Relaxed structures: amorphous Si62Zn27P11 oxide

A learned potential made each cell by melting and quenching, and DFT then relaxed it at 0 K.

A cell of the glass, with its volume free (O64P4Si22Zn10), relaxed in r2SCAN+rVV10:
100
Lattice="11.0985 0 0 0 11.0985 0 0 0 11.0985" pbc="T T T"
O 8.63 3.957 0.612
Zn 8.213 7.72 0.647
O 7.289 9.6 0.615
O 9.547 10.98 0.728
O 10.125 5.974 0.913
O 0.726 7.886 0.912
Zn 5.53 10.042 1.106
P 2.295 1.914 1.355
O 1.789 0.508 1.539
Si 6.202 6.125 1.6
Si 8.418 10.204 1.591
O 3.701 2.161 1.843
Si 0.21 6.653 1.794
O 6.51 4.563 1.98
O 1.281 2.872 2.111
Si 7.96 3.836 2.089
O 1.382 5.569 2.062
O 4.701 6.356 2.137
O 7.349 7.056 2.162
O 7.671 2.282 2.362
O 9.212 9.034 2.393
O 4.545 9.642 2.587
Zn 2.845 10.502 2.701
O 7.546 10.944 2.754
Si 1.437 4.249 3.006
O 10.658 7.112 3.186
Zn 3.996 7.927 3.189
O 8.824 4.315 3.369
Si 7.917 1.2 3.513
O 2.247 8.805 3.531
O 2.853 4.153 3.744
Zn 4.498 5.146 3.72
Si 9.878 8.427 3.747
Zn 3.678 2.365 3.778
O 0.221 4.288 4.035
O 9.408 1.032 4.09
O 2.822 0.772 4.328
O 10.968 9.488 4.333
O 5.265 3.346 4.459
Si 9.836 4.315 4.661
O 6.912 1.511 4.779
O 4.091 6.705 4.815
Si 1.287 8.832 4.823
O 8.9 8.049 4.96
P 6.123 2.636 5.511
O 0.488 1.104 5.622
Si 10.007 1.42 5.564
O 9.727 3.015 5.64
O 9.538 5.575 5.576
O 1.104 7.489 5.609
Si 1.979 0.523 5.674
Zn 2.425 6.212 5.922
Zn 5.495 7.316 5.886
O 1.955 9.974 5.921
O 7.119 6.552 6.149
Si 8.673 6.855 6.064
O 6.964 3.561 6.312
O 5.186 1.792 6.424
O 2.043 4.493 6.546
O 9.222 0.601 6.7
O 5.181 8.934 6.946
O 2.761 1.114 6.959
Zn 3.173 9.147 7.299
O 9.282 7.234 7.534
Si 4.051 1.805 7.607
O 3.086 7.258 7.594
O 7.407 10.085 7.783
Si 2.274 4.046 8.034
Si 8.389 0.294 8.075
O 3.752 3.28 8.139
Zn 7.267 3.402 8.243
Si 6.222 9.086 8.177
O 7.657 1.632 8.569
O 1.188 2.963 8.603
O 4.687 0.937 8.827
O 6.542 7.551 8.794
O 6.533 5.03 8.889
O 3.021 10.218 8.908
O 2.276 5.255 9.14
Si 2.987 6.701 9.091
Si 9.656 7.027 9.085
O 9.405 10.775 9.162
O 0.152 7.314 9.342
O 9.38 5.433 9.54
P 6.03 6.277 9.522
O 5.421 9.726 9.453
O 4.515 6.357 9.601
P 4.24 10.744 9.612
Si 0.793 2.617 10.119
O 2.457 7.826 10.131
O 8.91 7.999 10.095
O 11.053 1.284 10.246
O 0.438 9.795 10.341
Si 0.904 8.254 10.439
Si 10.381 10.933 10.419
O 11.092 3.843 10.782
O 2.191 2.384 10.966
Si 9.81 4.779 10.964
O 6.439 6.341 11.018
O 4.198 11.008 11.08

A cell of the glass, with its volume free (O63P4Si22Zn9), relaxed in r2SCAN+rVV10:
98
Lattice="11.2074 0 0 0 11.2074 0 0 0 11.2074" pbc="T T T"
O 1.254 11.186 0.001
O 0.764 5.192 0.128
Si 5.792 4.389 0.185
O 5.141 5.839 0.181
O 2.784 6.897 0.25
O 3.868 0.023 0.274
Zn 9.423 8.336 0.286
Si 2.469 0.86 0.433
O 7.754 7.66 0.602
O 8.828 2.786 0.705
O 9.479 5.187 0.866
Si 4.248 6.953 0.942
O 9.363 10.343 0.99
O 5.173 8.294 1.058
Si 10.983 5.711 1.284
O 10.875 7.325 1.371
O 5.874 3.771 1.697
Si 6.717 8.161 1.68
O 2.453 1.269 2.003
Si 8.5 10.556 2.326
O 7.228 9.546 2.396
Zn 8.134 2.786 2.478
O 4.009 6.483 2.495
Zn 0.752 8.34 2.53
O 7.608 0.789 2.571
O 0.356 5.122 2.683
O 6.532 7.1 2.92
O 4.836 0.581 3.14
Si 3.425 1.44 3.241
Si 5.352 3.635 3.246
O 0.805 10.047 3.153
O 3.879 3.009 3.321
O 8.405 4.39 3.44
Si 5.204 6.51 3.613
Si 6.335 0.903 3.651
O 9.423 10.566 3.659
O 6.418 2.536 3.843
O 5.46 4.984 4.077
Si 0.431 5.867 4.135
O 1.248 7.236 4.087
Si 10.905 10.28 4.288
O 10.014 6.027 4.508
O 2.646 1.055 4.578
P 9.094 4.744 4.728
O 4.764 7.343 4.89
O 6.686 0.178 5.035
O 10.138 3.572 4.989
O 0.191 0.306 5.236
O 10.77 8.96 5.24
O 1.04 5.006 5.366
Si 1.515 1.06 5.718
O 8.276 4.985 5.947
Zn 1.259 8.265 5.896
O 4.886 9.729 5.942
Si 0.167 3.828 6.073
O 1.087 2.545 6.152
Si 4.541 8.179 6.221
Si 5.748 11.037 6.314
O 7.669 8.001 6.484
O 4.782 1.099 6.619
Zn 9.456 8.667 6.603
O 3.011 8.086 6.691
O 2.247 0.512 7.06
O 9.565 10.456 7.32
O 10.732 4.207 7.497
O 5.446 7.586 7.471
O 6.599 10.717 7.628
Si 3.596 1.125 7.742
O 8.774 1.638 7.733
Zn 9.147 5.51 7.694
P 6.993 7.506 7.748
O 0.859 8.916 7.84
O 10.116 7.221 7.905
P 9.327 0.344 8.299
O 7.379 6.162 8.275
O 3.445 2.622 8.351
Zn 2.631 8.81 8.499
Zn 10.15 2.747 8.637
Si 0.007 7.96 8.842
O 3.971 0.091 8.893
O 7.269 8.543 8.907
Si 7.02 10.145 9.067
O 10.554 0.798 9.161
O 1.171 6.894 9.385
O 8.384 10.946 9.448
Si 3.426 3.266 9.848
O 9.477 4.104 9.82
O 2.774 4.759 9.774
O 3.775 8.951 9.901
O 10.582 8.827 10.063
Si 4.367 10.399 10.2
O 5.998 10.406 10.261
O 4.961 3.419 10.411
Si 1.903 5.938 10.462
O 2.596 2.288 10.82
Zn 10.729 10.774 10.775
O 7.345 4.555 10.937
P 8.809 4.107 11.166

A cell of the glass, with its volume free (O64P4Si22Zn10), relaxed in r2SCAN+rVV10:
100
Lattice="11.3355 0 0 0 11.3355 0 0 0 11.3355" pbc="T T T"
O 4.745 2.461 0.023
O 5.104 9.178 0.089
O 1.993 1.198 0.204
O 6.302 4.516 0.401
O 8.514 5.909 0.611
O 1.897 6.392 0.736
O 1.984 3.775 0.901
O 10.978 5.079 0.938
O 6.121 7.08 0.872
Si 1.674 7.977 0.928
Si 7.011 5.745 1.138
O 4.998 0.17 1.204
Si 2.057 2.236 1.403
Si 1.179 5.109 1.362
Si 10.949 9.918 1.445
Si 5.542 10.02 1.437
Si 4.945 1.751 1.523
O 7.126 9.878 1.473
O 0.302 8.461 1.672
O 2.822 8.455 1.965
O 9.523 9.814 2.123
O 3.463 1.984 2.266
O 0.355 11.081 2.341
O 6.127 2.302 2.387
O 0.908 2.096 2.555
Si 8.09 9.436 2.684
O 6.977 5.497 2.763
O 4.987 9.394 2.82
O 9.836 1.409 3.018
O 1.241 5.26 2.959
O 8.053 7.843 3
P 11.234 1.027 3.106
Si 3.44 9.169 3.274
Zn 6.433 3.705 3.575
O 2.746 10.526 3.689
Si 7.888 6.476 3.823
O 9.301 5.659 3.864
O 7.595 10.215 3.984
Zn 3.268 0.843 4.099
O 4.73 4.267 4.319
Si 1.06 4.631 4.403
O 0.468 0.829 4.582
O 2.288 3.569 4.631
O 11.007 3.819 4.588
O 3.413 8.167 4.613
O 8.224 3.43 4.742
Si 9.565 4.48 4.95
P 3.762 3.513 5.188
O 4.075 2.008 5.261
O 7.221 6.491 5.258
O 9.631 10.962 5.335
O 1.152 5.828 5.463
Si 8.028 10.727 5.456
O 7.325 0.886 5.592
Si 11.102 11.283 5.803
Si 7.826 2.352 5.995
O 0.629 9.952 6.009
P 3.755 8.167 6.139
O 5.179 8.339 6.428
O 9.594 5.051 6.455
O 3.681 4.059 6.617
Zn 7.095 7.948 6.562
O 7.706 9.709 6.613
O 9.268 2.242 6.696
O 3.224 6.81 6.691
O 6.674 3.202 6.769
Si 1.637 6.349 6.911
O 2.923 9.267 6.869
O 11.194 0.687 7.232
Zn 7.766 4.958 7.204
O 0.857 7.71 7.277
Si 1.31 9.259 7.288
Zn 4.984 2.964 7.726
Si 10.339 1.898 7.871
Zn 2.009 3.448 7.945
O 1.374 5.27 8.045
O 0.07 3.073 8.143
O 7.404 6.653 8.073
Zn 10.559 4.87 8.244
O 3.347 2.172 8.44
O 8.531 3.985 8.719
O 1.054 9.965 8.712
Zn 5.854 5.967 8.91
O 9.479 1.58 9.223
O 5.369 4.147 9.311
Zn 8.812 7.455 9.42
O 10.347 8.52 9.464
Si 8.613 2.838 9.82
O 10.043 5.839 9.857
O 4.931 7.194 9.993
Si 0.259 9.299 10.019
Zn 2.94 1.58 10.07
O 7.114 2.378 10.297
O 7.23 8.273 10.316
Si 5.9 3.394 10.648
O 1.558 8.568 10.762
P 5.891 7.942 10.892
O 9.355 3.503 11.111
Si 9.749 5.077 11.245
O 11.079 10.326 11.22

A cell of the glass, with its volume free (O66P4Si23Zn10), relaxed in r2SCAN+rVV10:
103
Lattice="11.368 0 0 0 11.368 0 0 0 11.368" pbc="T T T"
O 8.298 0.197 0.103
O 0.464 7.391 0.229
Si 8.111 4.9 0.303
O 8.34 6.501 0.381
Zn 10.855 0.198 0.578
O 0.595 10.056 0.596
Zn 2.567 10.18 0.593
O 5.386 2.342 0.759
Si 2.784 3.535 0.789
O 6.574 4.642 0.871
Si 8.323 7.996 0.949
O 9.271 4.039 1.016
O 1.549 4.549 1.033
O 4.129 4.429 1.093
Si 0.001 8.625 1.137
O 9.762 8.671 1.227
P 5.483 3.7 1.415
O 2.949 8.525 1.407
Si 8.231 0.465 1.723
O 2.688 2.402 1.953
O 9.797 0.407 2.152
O 7.486 1.777 2.276
O 7.199 10.663 2.269
Zn 5.589 1.217 2.422
O 7.545 8.092 2.375
Si 1.109 5.178 2.49
O 10.901 5.432 2.533
Si 9.614 4.411 2.594
O 2.101 6.424 2.733
Si 2.137 8.048 2.721
O 0.588 8.529 2.672
O 5.611 3.584 2.932
O 3.888 0.511 2.979
O 1.306 0.728 3.132
P 2.665 1.395 3.133
O 8.341 5.229 3.066
Si 7.259 9.399 3.301
O 9.927 3.036 3.443
O 1.393 4.098 3.643
Zn 10.829 1.26 3.667
Zn 6.724 4.98 3.927
Zn 8.104 2.479 4.08
O 2.805 8.58 4.112
O 5.938 9.209 4.15
O 8.526 9.751 4.344
O 2.83 2.196 4.475
O 7.63 0.716 4.753
Zn 5.438 7.599 4.769
Si 1.878 3.43 5.007
O 5.39 5.813 4.962
O 10.068 0.21 5.173
P 8.65 11.075 5.21
O 7.609 3.833 5.341
Si 2.598 8.184 5.649
O 0.586 2.848 5.823
O 1.956 6.716 5.775
O 8.922 6.176 5.907
O 2.652 4.421 5.976
Zn 4.682 4.57 6.171
O 4.131 8.11 6.304
Si 8.428 4.716 6.412
O 1.802 9.204 6.627
O 8.246 10.609 6.655
O 4.912 2.891 6.827
Zn 9.603 7.555 6.762
O 9.713 3.831 6.895
Si 11.266 3.582 7.115
Si 2.077 5.751 7.134
O 6.027 0.578 7.294
O 6.05 9.357 7.445
O 0.691 4.935 7.496
O 10.235 8.972 7.596
Si 6.927 10.695 7.635
O 7.442 4.976 7.681
Si 4.758 8.488 7.798
O 3.552 5.43 7.872
Si 5.486 1.964 7.951
O 1.766 7.095 8.23
Si 1.959 8.695 8.193
O 11.016 0.138 8.315
O 11.361 2.573 8.397
O 5.285 7.194 8.575
O 3.497 9.132 8.613
O 6.782 2.606 8.732
Si 10.788 9.904 8.743
O 1.858 1.063 9.024
Si 6.961 4.184 9.003
P 0.338 1.276 9.121
O 4.401 1.534 9.085
Si 4.439 5.922 9.175
O 0.924 9.443 9.174
O 7.454 10.704 9.151
O 5.526 4.77 9.473
O 9.818 9.997 10.041
Si 3.156 1.389 10.059
O 8.078 4.434 10.135
O 11.229 1.377 10.536
O 3.611 6.26 10.466
Si 8.263 10.289 10.462
O 2.751 2.846 10.716
O 3.279 0.256 11.149
Zn 2.164 6.957 11.211
O 7.651 8.971 11.176

A cell of the glass, with its volume free (O66P4Si23Zn10), relaxed in r2SCAN+rVV10:
103
Lattice="11.3979 0 0 0 11.3979 0 0 0 11.3979" pbc="T T T"
O 9.043 2.85 0.053
Si 7.759 3.801 0.106
O 4.186 3.798 0.308
Si 10.598 2.697 0.383
Zn 0.358 10.409 0.501
Si 2.669 8.648 0.562
O 6.106 6.717 0.865
O 3.393 7.268 1.056
O 11.048 4.023 1.163
O 10.822 1.405 1.302
Si 0.922 4.995 1.31
O 10.092 7.987 1.419
O 1.922 9.601 1.597
O 7.102 3.81 1.654
Si 3.762 3.972 1.839
Si 4.762 6.811 1.804
O 2.149 4.151 1.895
O 8.621 0.174 2.131
O 4.288 0.337 2.077
O 0.615 6.249 2.259
O 4.485 5.335 2.427
Si 10.147 0.628 2.54
O 11.058 10.649 2.539
Zn 4.547 9.939 2.705
O 5.144 8.041 2.781
O 4.085 2.706 2.875
P 7.706 4.145 3.034
P 3.64 1.217 3.13
O 8.357 5.514 3.062
Zn 10.133 8.979 3.108
O 6.494 10.22 3.141
O 2.132 1.107 3.182
Zn 1.504 10.605 3.238
O 8.736 3.102 3.388
Si 7.693 11.219 3.439
Zn 6.913 8.35 3.461
O 8.663 7.792 3.655
Si 0.521 6.603 3.831
O 10.144 1.367 3.966
O 6.552 4.13 4.093
O 0.298 8.193 4.107
O 3.019 9.874 4.174
O 7.396 1.163 4.265
O 10.572 5.884 4.438
O 8.814 10.379 4.37
O 4.23 0.744 4.543
O 1.94 6.134 4.464
Si 9.025 6.446 4.515
Si 8.759 1.991 4.812
O 4.427 7.188 5.139
Si 3.621 10.793 5.363
O 7.937 5.771 5.563
Si 3.08 6.356 5.585
Si 7.156 4.355 5.655
O 6.846 8.354 5.66
O 11.039 10.522 5.738
O 8.249 3.207 5.835
Si 9.476 10.91 5.814
O 9.455 7.612 5.986
Zn 11.232 8.552 5.983
O 4.755 9.784 6.033
O 9.157 1.032 6.141
O 3.49 4.907 6.125
Si 5.241 8.237 6.069
O 2.647 11.302 6.531
Si 8.218 8.448 6.635
O 2.438 7.319 6.696
O 5.993 4.42 6.771
O 4.187 2.438 6.904
O 8.704 9.958 6.891
Si 4.404 3.975 7.082
Zn 0.858 10.971 7.207
O 5.261 7.498 7.524
O 0.751 9.015 7.628
Zn 3.587 1.036 7.93
O 7.759 7.944 8.1
Si 1.94 8.014 8.053
O 0.306 0.8 8.54
O 4.172 4.435 8.663
Si 6.284 7.837 8.726
O 3.147 8.77 8.802
O 1.288 6.766 8.895
O 4.188 11.239 9.187
O 2.269 2.081 9.336
Zn 5.847 4.653 9.442
O 5.702 9.082 9.526
Si 4.185 9.745 9.634
P 0.983 1.324 9.778
O 6.456 6.546 9.756
Zn 3.343 3.38 10.139
O 0.075 2.458 10.419
O 6.735 3.393 10.385
Si 0.751 6.88 10.399
O 10.526 7.168 10.489
O 1.291 0.28 10.821
O 10.193 9.652 10.95
O 1.435 8.21 10.999
O 8.26 7.988 11.103
O 1.197 5.549 11.193
Si 7.298 6.672 11.205
O 3.811 9.494 11.201
O 8.22 5.373 11.335
P 9.805 8.264 11.382

A cell of the glass, with its volume free (O66P4Si23Zn10), relaxed in r2SCAN+rVV10:
103
Lattice="11.1934 0 0 0 11.1934 0 0 0 11.1934" pbc="T T T"
Zn 2.927 4.321 0.049
O 8.765 5.803 0.047
O 10.359 3.866 0.052
Zn 8.21 7.882 0.136
Si 10.454 2.157 0.173
O 2.519 8.268 0.206
O 8.792 10.115 0.648
P 9.499 4.885 0.931
Zn 3.324 0.974 0.975
Zn 1.285 9.674 1.021
O 5.277 1.028 1.153
O 2.631 5.785 1.23
O 2.525 2.726 1.384
Si 2.792 7.327 1.537
O 9.292 7.989 1.725
O 10.328 1.933 1.778
O 8.64 3.945 1.812
O 10.59 5.584 1.77
O 7.686 1.537 1.949
P 9.5 9.495 1.869
O 10.917 9.947 2.072
O 2.62 10.718 2.064
O 4.182 7.766 2.282
Si 8.93 2.396 2.443
Si 6.211 1.132 2.483
O 1.713 8 2.647
Si 1.947 2.793 2.918
O 6.611 8.45 2.924
O 0.661 3.74 3.094
O 8.76 9.978 3.189
Si 11.095 5.126 3.281
O 5.668 2.376 3.369
Si 5.301 7.603 3.397
O 6.369 11.011 3.403
O 1.453 1.339 3.473
O 5.651 6.021 3.542
Si 2.436 0.038 3.617
Si 7.256 9.706 3.731
O 3.18 3.25 3.904
O 9.019 2.545 4.037
O 0.878 6.092 4.035
O 3.877 0.694 4.069
O 9.704 5.063 4.077
Si 1.267 7.65 4.174
Si 4.364 2.215 4.316
O 7.226 4.256 4.74
Si 8.793 3.962 4.815
O 11.118 8.382 4.762
O 2.121 10.189 4.8
Si 6.214 5.475 4.959
O 5.059 8.148 4.968
O 2.416 7.557 5.333
O 7.282 9.359 5.337
O 7.071 6.673 5.654
O 4.794 2.393 5.847
O 4.963 5.015 5.879
Si 6.396 8.125 5.965
O 9.272 3.973 6.335
Si 10.841 8.864 6.278
Zn 3.023 10.215 6.444
O 10.613 10.442 6.373
O 10.672 1.844 6.527
Si 4.69 3.691 6.787
Si 2.263 7.595 6.95
O 9.596 8.081 7.024
Si 10.511 3.332 7.139
O 0.698 4.177 7.064
O 0.887 8.43 7.217
Si 10.597 0.488 7.404
O 3.244 3.727 7.485
O 2.32 6.157 7.628
O 6.175 8.14 7.571
O 3.678 0.205 7.727
O 3.324 8.557 7.7
O 5.811 3.59 7.919
Si 1.998 4.612 7.962
O 0.819 0.533 8.268
O 9.314 0.43 8.384
O 8.198 6.712 8.465
P 9.54 7.486 8.484
O 10.037 3.331 8.675
O 10.652 6.499 8.716
Si 6.678 7.254 8.882
O 5.866 5.858 9.1
P 4.168 0.186 9.157
Zn 8.476 2.228 9.154
O 5.266 1.172 9.385
Si 5.878 4.257 9.404
O 1.685 4.469 9.549
O 9.49 8.594 9.521
Zn 10.941 4.836 9.562
Zn 3.259 8.584 9.673
Si 1.204 0.542 9.835
O 4.451 10.044 9.789
O 7.145 3.388 10.032
O 2.855 0.722 10.071
Zn 9.608 10.58 10.121
O 6.719 8.068 10.235
O 4.682 3.87 10.452
O 0.578 10.421 10.502
O 9.219 1.412 10.734
O 0.669 1.842 10.667
Zn 5.821 2.194 10.93
